Relaxed structures from a DFT study of the CsCl-type IrAl(110) / 7.9 N atoms per nm² / CsCl-type IrAl(110) junction

They can include metastable forms and reference structures, such as a clean host or a free molecule. Learned potentials proposed many of the starting structures, and made any amorphous part.

The stack (49 Al, 49 Ir and 5 N atoms), relaxed in r2SCAN under constraints:
103
Lattice="7.3328 0 0 2.4443 8.6418 0 0 0 33" pbc="T T F"
Ir 3.666 0 6.5
Al 6.111 0.864 6.5
Ir 1.222 1.728 6.5
Al 3.666 2.593 6.5
Ir 6.111 3.457 6.5
Al 1.222 4.321 6.5
Ir 3.666 5.185 6.5
Al 6.111 6.049 6.5
Ir 8.555 6.913 6.5
Al 3.666 7.778 6.5
Ir 0 0 8.617
Al 2.444 0.864 8.617
Ir 4.889 1.728 8.617
Al 7.333 2.593 8.617
Ir 2.444 3.457 8.617
Al 4.889 4.321 8.617
Ir 7.333 5.185 8.617
Al 2.444 6.049 8.617
Ir 4.889 6.913 8.617
Al 7.333 7.778 8.617
Ir 3.668 0.003 10.729
Al 6.115 0.859 10.724
Ir 1.225 1.718 10.723
Al 3.662 2.588 10.716
Ir 6.114 3.454 10.709
Al 8.547 4.318 10.731
Ir 3.659 5.193 10.71
Al 6.098 6.058 10.736
Ir 8.557 6.919 10.733
Al 3.68 7.774 10.75
Ir 4.894 1.714 12.801
Al 7.375 2.555 12.848
Ir 2.447 3.441 12.793
Al 4.871 4.314 12.786
Ir 7.317 5.176 12.8
Al 2.428 0.865 12.914
Al 2.429 6.038 12.861
Ir 4.878 6.905 12.859
Al 7.303 7.752 12.87
Ir 9.773 8.629 12.855
Ir 6.138 3.509 14.766
Ir 3.648 5.096 14.792
Ir 8.476 6.828 14.888
Ir 6.131 8.624 14.899
Al 6.154 1.026 14.998
Al 3.753 2.614 15.05
Al 8.542 4.396 15
Ir 1.313 1.887 15.052
Al 3.613 7.953 15.11
Al 5.984 6.093 15.383
N 9.287 8.326 16.1
N 4.7 1.342 16.228
N 4.237 6.573 16.206
N 6.594 4.561 16.439
Ir 2.488 3.676 17.009
Al 3.152 1.336 17.375
Al 7.433 3.088 17.352
Al 7.913 8.506 17.396
Ir 7.889 5.752 17.497
Al 3.013 6.267 17.518
Ir 5.577 7.526 17.542
Ir 0.686 0.642 17.572
N 3.699 4.612 18.323
Al 4.381 3.212 19.404
Al 6.724 1.526 19.505
Ir 1.878 2.318 19.541
Al 1.904 4.877 19.529
Ir 4.347 0.643 19.596
Al 6.814 6.689 19.576
Ir 9.249 7.528 19.558
Al 4.355 8.416 19.59
Ir 6.797 4.078 19.661
Ir 4.419 5.914 19.74
Ir 0.654 0.628 21.7
Al 3.101 1.512 21.671
Ir 5.545 2.349 21.693
Al 8.021 3.216 21.669
Ir 3.129 4.089 21.683
Al 5.584 4.947 21.731
Ir 8.032 5.827 21.715
Al 3.116 6.693 21.711
Ir 5.576 7.557 21.748
Al 8.007 8.403 21.687
Ir 4.338 0.624 23.81
Al 6.782 1.488 23.81
Ir 1.893 2.352 23.81
Al 4.338 3.217 23.81
Ir 6.782 4.081 23.81
Al 1.893 4.945 23.81
Ir 4.338 5.809 23.81
Al 6.782 6.673 23.81
Ir 9.226 7.537 23.81
Al 4.338 8.402 23.81
Ir 0.671 0.624 25.927
Al 3.116 1.488 25.927
Ir 5.56 2.352 25.927
Al 8.004 3.217 25.927
Ir 3.116 4.081 25.927
Al 5.56 4.945 25.927
Ir 8.004 5.809 25.927
Al 3.116 6.673 25.927
Ir 5.56 7.537 25.927
Al 8.004 8.402 25.927

The stack (49 Al, 49 Ir and 5 N atoms), relaxed in r2SCAN under constraints:
103
Lattice="7.3328 0 0 2.4443 8.6418 0 0 0 33" pbc="T T F"
Ir 3.666 0 6.5
Al 6.111 0.864 6.5
Ir 1.222 1.728 6.5
Al 3.666 2.593 6.5
Ir 6.111 3.457 6.5
Al 1.222 4.321 6.5
Ir 3.666 5.185 6.5
Al 6.111 6.049 6.5
Ir 8.555 6.913 6.5
Al 3.666 7.778 6.5
Ir 0 0 8.617
Al 2.444 0.864 8.617
Ir 4.889 1.728 8.617
Al 7.333 2.593 8.617
Ir 2.444 3.457 8.617
Al 4.889 4.321 8.617
Ir 7.333 5.185 8.617
Al 2.444 6.049 8.617
Ir 4.889 6.913 8.617
Al 7.333 7.778 8.617
Ir 3.669 0.009 10.724
Al 6.12 0.855 10.742
Ir 1.219 1.719 10.732
Al 3.672 2.583 10.719
Ir 6.11 3.443 10.711
Al 8.542 4.317 10.718
Ir 3.667 5.188 10.716
Al 6.098 6.055 10.735
Ir 8.549 6.917 10.712
Al 3.661 7.781 10.751
Ir 4.901 1.716 12.841
Ir 2.445 3.437 12.774
Al 4.915 4.293 12.828
Ir 7.313 5.17 12.777
Al 2.427 6.037 12.814
Ir 4.872 6.909 12.848
Al 2.429 0.835 12.885
Al 7.341 2.565 12.897
Al 7.296 7.766 12.857
Ir 9.756 8.61 12.874
Ir 3.633 5.103 14.793
Ir 8.454 6.797 14.797
Ir 6.195 3.58 14.917
Ir 6.102 8.614 14.92
Ir 1.31 1.772 14.955
Al 3.657 2.695 14.97
Al 1.264 4.331 14.961
Al 6.077 1.016 15.158
Al 5.97 6.124 15.157
Al 3.539 7.838 15.244
N 4.47 1.553 16.18
N 9.187 8.255 16.204
N 4.218 6.413 16.333
Ir 7.216 4.976 17.07
Al 1.098 2.888 17.242
Ir 5.897 2.601 17.425
Al 3.305 5.156 17.41
Al 8.065 7.509 17.437
Al 3.219 1.29 17.49
Ir 5.589 7.369 17.53
Ir 0.794 0.508 17.569
N 2.843 3.252 17.948
N 8.984 5.905 18.031
Al 4.314 3.207 19.317
Al 6.82 1.38 19.52
Ir 4.446 0.516 19.568
Ir 6.803 3.945 19.604
Al 1.883 4.811 19.584
Al 6.782 6.513 19.594
Al 4.437 8.263 19.586
Ir 1.929 2.18 19.679
Ir 4.394 5.717 19.687
Ir 9.355 7.452 19.655
Ir 0.737 0.511 21.715
Al 3.207 1.362 21.691
Ir 5.612 2.227 21.696
Al 8.038 3.104 21.696
Ir 3.163 3.94 21.692
Al 5.613 4.81 21.691
Ir 8.058 5.691 21.704
Al 3.19 6.543 21.72
Ir 5.651 7.437 21.745
Al 8.084 8.286 21.689
Ir 4.4 0.505 23.809
Al 6.844 1.369 23.809
Ir 1.956 2.233 23.809
Al 4.4 3.097 23.809
Ir 6.844 3.962 23.809
Al 1.956 4.826 23.809
Ir 4.4 5.69 23.809
Al 6.844 6.554 23.809
Ir 9.289 7.418 23.809
Al 4.4 8.282 23.809
Ir 0.734 0.505 25.926
Al 3.178 1.369 25.926
Ir 5.622 2.233 25.926
Al 8.066 3.097 25.926
Ir 3.178 3.962 25.926
Al 5.622 4.826 25.926
Ir 8.066 5.69 25.926
Al 3.178 6.554 25.926
Ir 5.622 7.418 25.926
Al 8.066 8.282 25.926

The stack (50 Al, 50 Ir and 5 N atoms), relaxed in r2SCAN under constraints:
105
Lattice="7.3328 0 0 2.4443 8.6418 0 0 0 33" pbc="T T F"
Ir 3.666 0 6.5
Al 6.111 0.864 6.5
Ir 1.222 1.728 6.5
Al 3.666 2.593 6.5
Ir 6.111 3.457 6.5
Al 1.222 4.321 6.5
Ir 3.666 5.185 6.5
Al 6.111 6.049 6.5
Ir 8.555 6.913 6.5
Al 3.666 7.778 6.5
Ir 0 0 8.617
Al 2.444 0.864 8.617
Ir 4.889 1.728 8.617
Al 7.333 2.593 8.617
Ir 2.444 3.457 8.617
Al 4.889 4.321 8.617
Ir 7.333 5.185 8.617
Al 2.444 6.049 8.617
Ir 4.889 6.913 8.617
Al 7.333 7.778 8.617
Al 6.105 0.86 10.723
Ir 1.22 1.726 10.726
Al 3.661 2.588 10.723
Ir 6.108 3.454 10.726
Al 8.549 4.317 10.723
Ir 3.664 5.182 10.726
Al 6.105 6.045 10.723
Ir 8.552 6.911 10.726
Al 3.661 7.773 10.723
Ir 6.108 8.639 10.726
Ir 4.868 1.698 12.821
Ir 2.423 3.426 12.821
Ir 7.312 5.155 12.821
Ir 4.868 6.883 12.821
Ir 9.756 8.612 12.821
Al 2.437 0.822 12.868
Al 7.326 2.551 12.868
Al 4.881 4.279 12.868
Al 2.437 6.007 12.868
Al 7.326 7.736 12.868
Ir 1.251 1.667 14.912
Ir 6.14 3.395 14.912
Ir 3.696 5.123 14.912
Ir 8.584 6.852 14.912
Ir 6.14 8.58 14.912
Al 6.022 0.979 15.01
Al 3.577 2.707 15.01
Al 8.466 4.436 15.01
Al 6.022 6.164 15.01
Al 3.577 7.892 15.01
N 4.233 1.452 16.2
N 1.788 3.181 16.2
N 6.677 4.909 16.2
N 4.233 6.637 16.2
N 9.121 8.366 16.2
Ir 0.68 0.537 17.563
Al 3.023 1.319 17.598
Ir 5.568 2.265 17.563
Al 7.911 3.047 17.598
Ir 3.124 3.994 17.563
Al 5.467 4.775 17.598
Ir 8.012 5.722 17.563
Al 3.023 6.504 17.598
Ir 5.568 7.451 17.563
Al 7.911 8.232 17.598
Al 6.747 1.333 19.646
Al 4.303 3.061 19.646
Al 1.858 4.79 19.646
Al 6.747 6.518 19.646
Al 4.303 8.246 19.646
Ir 4.31 0.469 19.704
Ir 1.866 2.198 19.704
Ir 6.754 3.926 19.704
Ir 4.31 5.654 19.704
Ir 9.198 7.383 19.704
Ir 0.612 0.433 21.795
Al 3.059 1.299 21.815
Ir 5.501 2.162 21.795
Al 7.948 3.027 21.815
Ir 3.056 3.89 21.795
Al 5.503 4.755 21.815
Ir 7.945 5.618 21.795
Al 3.059 6.484 21.815
Ir 5.501 7.347 21.795
Al 7.948 8.212 21.815
Ir 4.273 0.424 23.912
Al 6.717 1.288 23.912
Ir 1.829 2.152 23.912
Al 4.273 3.016 23.912
Ir 6.717 3.88 23.912
Al 1.829 4.745 23.912
Ir 4.273 5.609 23.912
Al 6.717 6.473 23.912
Ir 9.161 7.337 23.912
Al 4.273 8.201 23.912
Ir 0.607 0.424 26.029
Al 3.051 1.288 26.029
Ir 5.495 2.152 26.029
Al 7.939 3.016 26.029
Ir 3.051 3.88 26.029
Al 5.495 4.745 26.029
Ir 7.939 5.609 26.029
Al 3.051 6.473 26.029
Ir 5.495 7.337 26.029
Al 7.939 8.201 26.029

The stack (49 Al, 49 Ir and 5 N atoms), relaxed in r2SCAN under constraints:
103
Lattice="7.3328 0 0 2.4443 8.6418 0 0 0 33" pbc="T T F"
Ir 3.666 0 6.5
Al 6.111 0.864 6.5
Ir 1.222 1.728 6.5
Al 3.666 2.593 6.5
Ir 6.111 3.457 6.5
Al 1.222 4.321 6.5
Ir 3.666 5.185 6.5
Al 6.111 6.049 6.5
Ir 8.555 6.913 6.5
Al 3.666 7.778 6.5
Ir 0 0 8.617
Al 2.444 0.864 8.617
Ir 4.889 1.728 8.617
Al 7.333 2.593 8.617
Ir 2.444 3.457 8.617
Al 4.889 4.321 8.617
Ir 7.333 5.185 8.617
Al 2.444 6.049 8.617
Ir 4.889 6.913 8.617
Al 7.333 7.778 8.617
Ir 3.666 0.005 10.721
Al 6.118 0.85 10.741
Ir 1.22 1.718 10.718
Al 3.667 2.589 10.718
Ir 6.107 3.449 10.714
Al 8.552 4.318 10.723
Ir 3.659 5.182 10.716
Al 6.1 6.055 10.74
Ir 8.548 6.9 10.718
Al 3.661 7.774 10.735
Ir 4.878 1.733 12.813
Al 7.342 2.587 12.836
Ir 2.453 3.453 12.798
Al 4.892 4.345 12.831
Ir 7.341 5.175 12.81
Ir 4.89 6.914 12.809
Ir 9.755 8.63 12.822
Al 2.424 0.852 12.866
Al 2.467 6.08 12.885
Al 7.344 7.776 12.855
Ir 1.195 1.712 14.849
Ir 6.082 3.436 14.809
Ir 6.1 8.618 14.839
Ir 3.665 5.161 14.866
Ir 8.508 6.831 14.893
Al 6.074 0.778 15.01
Al 3.619 2.537 15.013
Al 1.214 4.226 14.972
Al 6.033 6.047 14.983
N 0.279 0.564 16.307
N 5.172 2.148 16.255
N 2.779 3.917 16.313
N 7.517 5.402 16.332
Al 3.4 7.413 16.293
N 5.323 7.392 16.325
Al 6.114 0.981 17.602
Al 3.859 2.655 17.619
Al 8.524 4.231 17.619
Al 6.059 6.021 17.608
Ir 3.711 0.014 17.731
Ir 1.261 1.724 17.702
Ir 3.675 5.182 17.718
Ir 8.523 6.897 17.697
Al 7.338 2.666 19.623
Al 5.011 4.329 19.624
Ir 0.031 0.054 19.729
Al 2.483 0.891 19.709
Al 2.516 6.142 19.684
Ir 4.944 6.944 19.748
Al 7.389 7.829 19.729
Ir 4.932 1.774 19.759
Ir 2.51 3.493 19.753
Ir 7.402 5.213 19.754
Al 6.176 0.899 21.82
Ir 1.27 1.773 21.83
Al 3.718 2.634 21.838
Ir 6.165 3.497 21.83
Al 1.282 4.363 21.831
Ir 3.72 5.221 21.831
Al 6.153 6.095 21.818
Al 3.715 7.822 21.815
Ir 3.711 0.033 21.86
Ir 8.613 6.958 21.854
Ir 0.057 0.047 23.94
Al 2.501 0.911 23.94
Ir 4.945 1.776 23.94
Al 7.39 2.64 23.94
Ir 2.501 3.504 23.94
Al 4.945 4.368 23.94
Ir 7.39 5.232 23.94
Al 2.501 6.096 23.94
Ir 4.945 6.961 23.94
Al 7.39 7.825 23.94
Ir 3.723 0.047 26.057
Al 6.167 0.911 26.057
Ir 1.279 1.776 26.057
Al 3.723 2.64 26.057
Ir 6.167 3.504 26.057
Al 1.279 4.368 26.057
Ir 3.723 5.232 26.057
Al 6.167 6.096 26.057
Ir 8.612 6.961 26.057
Al 3.723 7.825 26.057

The stack (48 Al, 48 Ir and 5 N atoms), relaxed in r2SCAN under constraints:
101
Lattice="7.3328 0 0 2.4443 8.6418 0 0 0 33" pbc="T T F"
Ir 3.666 0 6.5
Al 6.111 0.864 6.5
Ir 1.222 1.728 6.5
Al 3.666 2.593 6.5
Ir 6.111 3.457 6.5
Al 1.222 4.321 6.5
Ir 3.666 5.185 6.5
Al 6.111 6.049 6.5
Ir 8.555 6.913 6.5
Al 3.666 7.778 6.5
Ir 0 0 8.617
Al 2.444 0.864 8.617
Ir 4.889 1.728 8.617
Al 7.333 2.593 8.617
Ir 2.444 3.457 8.617
Al 4.889 4.321 8.617
Ir 7.333 5.185 8.617
Al 2.444 6.049 8.617
Ir 4.889 6.913 8.617
Al 7.333 7.778 8.617
Ir 3.668 0.004 10.673
Ir 1.207 1.725 10.693
Al 3.673 2.605 10.714
Ir 6.112 3.46 10.731
Al 1.229 4.331 10.738
Ir 3.671 5.19 10.725
Al 6.117 6.048 10.744
Ir 8.566 6.912 10.718
Al 3.654 7.776 10.736
Al 6.119 0.856 10.751
Ir 7.321 0.024 12.836
Al 2.444 0.879 12.774
Ir 4.887 1.765 12.802
Ir 2.491 3.494 12.776
Ir 7.362 5.203 12.829
Ir 4.926 6.936 12.761
Al 7.304 2.664 12.907
Al 7.372 7.789 12.871
Al 4.929 4.37 13.014
Al 2.513 6.09 13.034
Ir 1.299 1.749 14.774
Ir 5.982 8.608 14.807
Al 5.929 0.865 14.987
Al 3.707 2.6 14.982
Al 1.468 4.263 15.022
Ir 5.847 5.806 15.035
Ir 8.352 6.716 15.026
N 5.318 2.426 16.045
N 3.162 4.179 15.972
N 7.489 0.776 16.095
N 4.94 7.288 16.066
Al 3.266 6.131 16.338
Al 4.907 4.159 16.806
Al 1.872 0.262 17.054
Al 6.906 2.285 17.134
Ir 7.319 4.835 17.094
Al 6.663 7.276 17.152
Ir 2.037 2.904 17.312
Ir 9.178 7.991 17.33
Ir 4.299 1.12 17.364
N 4.136 5.558 18.006
Al 3.257 6.999 19.087
Al 5.627 5.477 19.188
Al 5.589 0.244 19.346
Ir 0.695 1.083 19.321
Ir 5.595 2.849 19.336
Al 8.041 3.707 19.308
Al 3.114 1.955 19.359
Ir 8.051 6.314 19.354
Ir 5.59 8.071 19.381
Ir 3.121 4.447 19.46
Al 1.908 0.241 21.435
Al 6.823 1.98 21.416
Ir 6.808 4.574 21.438
Al 1.921 5.44 21.42
Ir 4.37 6.302 21.425
Al 6.82 7.154 21.415
Ir 9.266 8.03 21.445
Ir 4.387 1.135 21.484
Ir 1.909 2.822 21.484
Al 4.378 3.715 21.453
Al 5.595 0.252 23.549
Ir 0.706 1.116 23.549
Al 3.151 1.98 23.549
Ir 5.595 2.844 23.549
Al 8.039 3.709 23.549
Ir 3.151 4.573 23.549
Al 5.595 5.437 23.549
Ir 8.039 6.301 23.549
Al 3.151 7.165 23.549
Ir 5.595 8.03 23.549
Al 1.928 0.252 25.666
Ir 4.373 1.116 25.666
Al 6.817 1.98 25.666
Ir 1.928 2.844 25.666
Al 4.373 3.709 25.666
Ir 6.817 4.573 25.666
Al 1.928 5.437 25.666
Ir 4.373 6.301 25.666
Al 6.817 7.165 25.666
Ir 9.261 8.03 25.666

The stack (53 Al, 53 Ir and 5 N atoms), relaxed in r2SCAN under constraints:
111
Lattice="7.3328 0 0 2.4443 8.6418 0 0 0 33" pbc="T T F"
Ir 3.666 0 6.5
Al 6.111 0.864 6.5
Ir 1.222 1.728 6.5
Al 3.666 2.593 6.5
Ir 6.111 3.457 6.5
Al 1.222 4.321 6.5
Ir 3.666 5.185 6.5
Al 6.111 6.049 6.5
Ir 8.555 6.913 6.5
Al 3.666 7.778 6.5
Ir 0 0 8.617
Al 2.444 0.864 8.617
Ir 4.889 1.728 8.617
Al 7.333 2.593 8.617
Ir 2.444 3.457 8.617
Al 4.889 4.321 8.617
Ir 7.333 5.185 8.617
Al 2.444 6.049 8.617
Ir 4.889 6.913 8.617
Al 7.333 7.778 8.617
Al 6.119 0.859 10.728
Ir 1.221 1.719 10.719
Al 3.679 2.598 10.72
Ir 6.108 3.455 10.705
Al 8.543 4.333 10.725
Ir 3.664 5.191 10.72
Al 6.097 6.047 10.748
Ir 8.552 6.915 10.726
Al 3.673 7.763 10.745
Ir 6.116 8.638 10.722
Al 2.461 0.861 12.809
Ir 4.926 1.744 12.802
Al 7.314 2.621 12.837
Ir 2.453 3.473 12.766
Ir 7.308 5.159 12.816
Al 4.892 4.342 12.888
Al 2.429 6.057 12.873
Ir 4.88 6.908 12.86
Al 7.345 7.747 12.853
Ir 2.451 8.631 12.855
Ir 3.699 0.074 14.779
Ir 1.302 1.84 14.768
Al 3.682 2.595 14.931
Ir 3.598 5.109 14.934
Ir 6.106 3.47 14.968
Ir 8.412 6.801 14.959
Al 6.165 0.793 15.051
Al 1.216 4.292 15.061
Al 3.37 7.697 15.231
Al 5.99 6.139 15.383
N 4.993 7.53 16.126
N 0.46 0.625 16.237
Ir 4.825 1.72 16.975
Al 2.247 0.464 17.109
Al 4.847 4.242 17.115
Al 7.276 2.223 17.168
Ir 2.372 3.084 17.171
Ir 7.396 4.912 17.189
Al 8.111 7.597 17.325
N 4.222 0.161 17.961
N 4.404 5.691 18.161
N 9.506 7.883 18.497
Al 3.605 7.006 19.175
Al 3.445 1.955 19.305
Ir 5.927 2.909 19.3
Al 8.357 3.755 19.306
Al 5.968 5.47 19.288
Ir 0.925 1.011 19.399
Ir 3.413 4.447 19.511
Ir 8.337 6.372 19.572
Ir 5.886 8.052 19.553
Al 7.033 1.928 21.411
Al 2.141 0.205 21.511
Ir 4.622 1.084 21.516
Ir 2.159 2.774 21.489
Al 4.653 3.637 21.468
Ir 7.074 4.52 21.505
Al 2.2 5.377 21.507
Ir 4.627 6.247 21.525
Al 7.073 7.121 21.537
Ir 9.513 7.996 21.555
Al 5.86 0.206 23.601
Ir 0.963 1.083 23.622
Al 3.407 1.928 23.587
Ir 5.852 2.794 23.607
Al 8.292 3.651 23.596
Ir 3.404 4.515 23.613
Al 5.847 5.382 23.605
Ir 8.29 6.243 23.626
Al 3.395 7.127 23.596
Ir 5.851 7.983 23.63
Al 2.182 0.201 25.718
Ir 4.627 1.065 25.718
Al 7.071 1.929 25.718
Ir 2.182 2.794 25.718
Al 4.627 3.658 25.718
Ir 7.071 4.522 25.718
Al 2.182 5.386 25.718
Ir 4.627 6.25 25.718
Al 7.071 7.114 25.718
Ir 9.515 7.979 25.718
Al 5.849 0.201 27.834
Ir 0.96 1.065 27.834
Al 3.404 1.929 27.834
Ir 5.849 2.794 27.834
Al 8.293 3.658 27.834
Ir 3.404 4.522 27.834
Al 5.849 5.386 27.834
Ir 8.293 6.25 27.834
Al 3.404 7.114 27.834
Ir 5.849 7.979 27.834

One of the parted halves (25 Al, 25 Ir and 2 N atoms), relaxed in r2SCAN with the first 20 atoms held:
52
Lattice="7.3328 0 0 2.4443 8.6418 0 0 0 33" pbc="T T F"
Ir 3.666 0 6.5
Al 6.111 0.864 6.5
Ir 1.222 1.728 6.5
Al 3.666 2.593 6.5
Ir 6.111 3.457 6.5
Al 1.222 4.321 6.5
Ir 3.666 5.185 6.5
Al 6.111 6.049 6.5
Ir 8.555 6.913 6.5
Al 3.666 7.778 6.5
Ir 0 0 8.617
Al 2.444 0.864 8.617
Ir 4.889 1.728 8.617
Al 7.333 2.593 8.617
Ir 2.444 3.457 8.617
Al 4.889 4.321 8.617
Ir 7.333 5.185 8.617
Al 2.444 6.049 8.617
Ir 4.889 6.913 8.617
Al 7.333 7.778 8.617
Al 6.11 0.864 10.729
Ir 1.224 1.737 10.712
Al 3.667 2.59 10.725
Ir 6.12 3.475 10.722
Al 1.222 4.318 10.735
Ir 3.666 5.185 10.73
Al 6.11 6.051 10.735
Ir 8.545 6.895 10.722
Al 3.665 7.78 10.725
Ir 6.108 8.633 10.712
Al 2.444 0.864 12.844
Ir 4.888 1.728 12.757
Ir 2.426 3.432 12.822
Ir 7.332 5.184 12.845
Ir 4.905 6.936 12.822
Ir 2.444 8.641 12.756
Al 7.312 2.591 12.874
Al 4.873 4.325 12.851
Al 2.458 6.044 12.85
Al 7.352 7.778 12.875
Ir 3.7 0.077 14.827
Ir 1.184 1.647 14.827
Ir 6.01 3.435 14.841
Ir 3.665 5.183 14.839
Ir 8.651 6.93 14.841
Al 8.473 4.308 15.026
Al 6.19 6.058 15.026
Al 6.107 0.861 15.248
Al 3.349 2.774 15.278
Al 3.979 7.592 15.279
N 4.744 1.827 15.916
N 2.588 8.544 15.914

One of the parted halves (25 Al, 25 Ir and 3 N atoms), relaxed in r2SCAN with the first 20 atoms held:
53
Lattice="7.3328 0 0 2.4443 8.6418 0 0 0 33" pbc="T T F"
Ir 4.153 0.733 23.876
Al 6.598 1.598 23.876
Ir 1.709 2.462 23.876
Al 4.153 3.326 23.876
Ir 6.598 4.19 23.876
Al 1.709 5.054 23.876
Ir 4.153 5.919 23.876
Al 6.598 6.783 23.876
Ir 9.042 7.647 23.876
Al 4.153 8.511 23.876
Ir 0.487 0.733 25.993
Al 2.931 1.598 25.993
Ir 5.376 2.462 25.993
Al 7.82 3.326 25.993
Ir 2.931 4.19 25.993
Al 5.376 5.054 25.993
Ir 7.82 5.919 25.993
Al 2.931 6.783 25.993
Ir 5.376 7.647 25.993
Al 7.82 8.511 25.993
N 1.775 3.263 16.311
N 4.017 0.895 16.558
N 9.119 7.479 16.576
Al 2.413 1.627 16.842
Al 7.754 8.478 17.191
Al 3.196 6.62 17.322
Al 7.564 3.25 17.36
Al 5.392 5.057 17.509
Ir 5.226 2.39 17.645
Ir 2.895 4.209 17.628
Ir 0.367 0.552 17.692
Ir 7.873 5.962 17.679
Ir 5.381 7.703 17.67
Al 6.57 1.598 19.622
Ir 1.695 2.454 19.635
Al 4.141 3.328 19.64
Ir 6.594 4.174 19.634
Al 1.717 5.053 19.646
Al 6.604 6.784 19.64
Ir 4.155 0.723 19.74
Ir 4.163 5.925 19.686
Al 4.16 8.524 19.654
Ir 9.04 7.619 19.76
Al 7.825 3.32 21.742
Ir 0.488 0.744 21.773
Al 2.93 1.599 21.752
Ir 5.386 2.477 21.775
Ir 2.93 4.187 21.764
Al 5.381 5.049 21.758
Ir 7.807 5.894 21.779
Al 2.93 6.782 21.777
Ir 5.368 7.637 21.787
Al 7.812 8.511 21.766

One of the parted halves (30 Al, 30 Ir and 3 N atoms), relaxed in r2SCAN with the first 20 atoms held:
63
Lattice="7.3328 0 0 2.4443 8.6418 0 0 0 33" pbc="T T F"
Ir 3.666 0 6.5
Al 6.111 0.864 6.5
Ir 1.222 1.728 6.5
Al 3.666 2.593 6.5
Ir 6.111 3.457 6.5
Al 1.222 4.321 6.5
Ir 3.666 5.185 6.5
Al 6.111 6.049 6.5
Ir 8.555 6.913 6.5
Al 3.666 7.778 6.5
Ir 0 0 8.617
Al 2.444 0.864 8.617
Ir 4.889 1.728 8.617
Al 7.333 2.593 8.617
Ir 2.444 3.457 8.617
Al 4.889 4.321 8.617
Ir 7.333 5.185 8.617
Al 2.444 6.049 8.617
Ir 4.889 6.913 8.617
Al 7.333 7.778 8.617
Ir 3.667 0 10.739
Al 6.111 0.861 10.716
Ir 1.222 1.725 10.727
Al 3.662 2.588 10.714
Ir 6.105 3.45 10.731
Al 8.553 4.318 10.712
Ir 3.663 5.185 10.734
Al 6.109 6.05 10.714
Ir 8.555 6.914 10.734
Al 3.665 7.779 10.714
Ir 0.008 0.013 12.825
Ir 4.885 1.723 12.837
Ir 2.429 3.43 12.818
Al 4.887 4.316 12.844
Ir 7.322 5.172 12.811
Ir 4.886 6.921 12.826
Al 2.446 0.857 12.882
Al 7.337 2.585 12.863
Al 2.432 6.048 12.854
Al 7.329 7.777 12.872
Ir 3.661 5.157 14.842
Ir 6.118 3.461 14.919
Ir 8.553 6.901 14.867
Al 6.096 0.864 14.971
Ir 1.216 1.711 14.971
Al 3.673 2.592 14.965
Al 1.228 4.322 14.969
Al 6.114 6.061 14.956
Al 3.635 7.776 14.99
Ir 6.092 8.633 14.969
Ir 2.494 3.501 16.928
Ir 7.332 5.235 16.935
Ir 4.765 6.725 16.916
Ir 4.852 1.748 16.981
Ir 9.624 8.569 16.965
Al 7.349 2.594 17.104
Al 2.187 0.782 17.249
Al 5.155 4.154 17.309
Al 2.367 6.017 17.44
Al 6.804 7.793 17.791
N 3.736 5.013 18.037
N 8.428 7.102 18.076
N 3.732 0.8 18.296

One of the parted halves (20 Al, 20 Ir and 2 N atoms), relaxed in r2SCAN with the first 20 atoms held:
42
Lattice="7.3328 0 0 2.4443 8.6418 0 0 0 33" pbc="T T F"
Ir 4.153 0.733 23.876
Al 6.598 1.598 23.876
Ir 1.709 2.462 23.876
Al 4.153 3.326 23.876
Ir 6.598 4.19 23.876
Al 1.709 5.054 23.876
Ir 4.153 5.919 23.876
Al 6.598 6.783 23.876
Ir 9.042 7.647 23.876
Al 4.153 8.511 23.876
Ir 0.487 0.733 25.993
Al 2.931 1.598 25.993
Ir 5.376 2.462 25.993
Al 7.82 3.326 25.993
Ir 2.931 4.19 25.993
Al 5.376 5.054 25.993
Ir 7.82 5.919 25.993
Al 2.931 6.783 25.993
Ir 5.376 7.647 25.993
Al 7.82 8.511 25.993
N 3.072 4.092 18.717
N 7.68 6.02 18.718
Al 4.471 3.142 19.343
Al 6.281 6.97 19.342
Al 1.71 5.056 19.393
Al 6.678 1.61 19.588
Al 4.073 8.501 19.588
Ir 4.154 0.734 19.773
Ir 1.809 2.482 19.77
Ir 6.634 4.272 19.779
Ir 4.119 5.84 19.778
Ir 8.943 7.63 19.77
Al 7.84 3.328 21.745
Al 2.912 6.782 21.744
Ir 0.487 0.734 21.763
Al 2.946 1.594 21.772
Ir 5.396 2.485 21.782
Ir 2.932 4.19 21.841
Al 5.376 5.055 21.771
Ir 7.82 5.92 21.841
Ir 5.356 7.624 21.783
Al 7.806 8.516 21.772

One of the parted halves (25 Al, 25 Ir and 3 N atoms), relaxed in r2SCAN with the first 20 atoms held:
53
Lattice="7.3328 0 0 2.4443 8.6418 0 0 0 33" pbc="T T F"
Ir 3.666 0 6.5
Al 6.111 0.864 6.5
Ir 1.222 1.728 6.5
Al 3.666 2.593 6.5
Ir 6.111 3.457 6.5
Al 1.222 4.321 6.5
Ir 3.666 5.185 6.5
Al 6.111 6.049 6.5
Ir 8.555 6.913 6.5
Al 3.666 7.778 6.5
Ir 0 0 8.617
Al 2.444 0.864 8.617
Ir 4.889 1.728 8.617
Al 7.333 2.593 8.617
Ir 2.444 3.457 8.617
Al 4.889 4.321 8.617
Ir 7.333 5.185 8.617
Al 2.444 6.049 8.617
Ir 4.889 6.913 8.617
Al 7.333 7.778 8.617
Al 6.119 0.864 10.726
Ir 1.23 1.738 10.706
Al 3.668 2.594 10.716
Ir 6.123 3.482 10.713
Al 8.55 4.326 10.734
Ir 3.667 5.188 10.728
Ir 8.544 6.898 10.717
Al 3.668 7.776 10.74
Ir 6.109 8.631 10.72
Al 6.105 6.056 10.751
Ir 4.891 1.756 12.732
Ir 7.332 0.011 12.753
Al 2.438 0.851 12.84
Ir 2.434 3.45 12.806
Al 4.88 4.321 12.847
Al 7.325 2.59 12.853
Ir 7.335 5.201 12.859
Al 2.455 6.047 12.851
Ir 4.902 6.92 12.858
Al 7.361 7.777 12.87
Ir 3.785 0.18 14.802
Ir 1.217 1.671 14.822
Ir 6.057 3.412 14.814
Ir 8.705 6.985 14.848
Ir 3.701 5.165 14.865
Al 8.537 4.316 14.983
Al 6.366 6.128 15.131
Al 3.401 2.755 15.173
Al 6.177 0.896 15.302
Al 4.185 7.749 15.651
N 4.812 1.896 15.917
N 2.579 8.476 15.939
N 4.821 6.11 16.181
